Relaxed structures from a DFT study of gaseous PdCp; name: (cyclopentadienyl)palladium

They can include metastable forms and fragments. An ion may have rearranged or come apart. Learned potentials proposed many of the starting structures.

The cation of PdCp (5 C, 5 H and 1 Pd atoms, charge +1, triplet), relaxed in ωB97X-D3(BJ):
11
pbc="F F F"
Pd -0.266 -1.703 0.409
C -0.052 0.462 1.134
C 1.14 0.104 0.437
C 0.793 -0.166 -0.92
C -0.614 0.025 -1.061
C -1.136 0.413 0.208
H -0.121 0.73 2.179
H 2.133 0.054 0.861
H 1.476 -0.457 -1.704
H -1.183 -0.098 -1.972
H -2.17 0.636 0.428

The anion of PdCp (5 C, 5 H and 1 Pd atoms, charge -1, singlet), relaxed in ωB97X-D3(BJ):
11
pbc="F F F"
Pd 0.561 -2.322 0.383
C -1.078 0.449 -0.62
C -0.81 0.735 0.741
C 0.481 0.287 1.045
C 1.04 -0.298 -0.143
C 0.044 -0.18 -1.172
H -2.014 0.642 -1.135
H -1.506 1.185 1.443
H 1.001 0.411 1.987
H 2.105 -0.439 -0.323
H 0.176 -0.471 -2.207
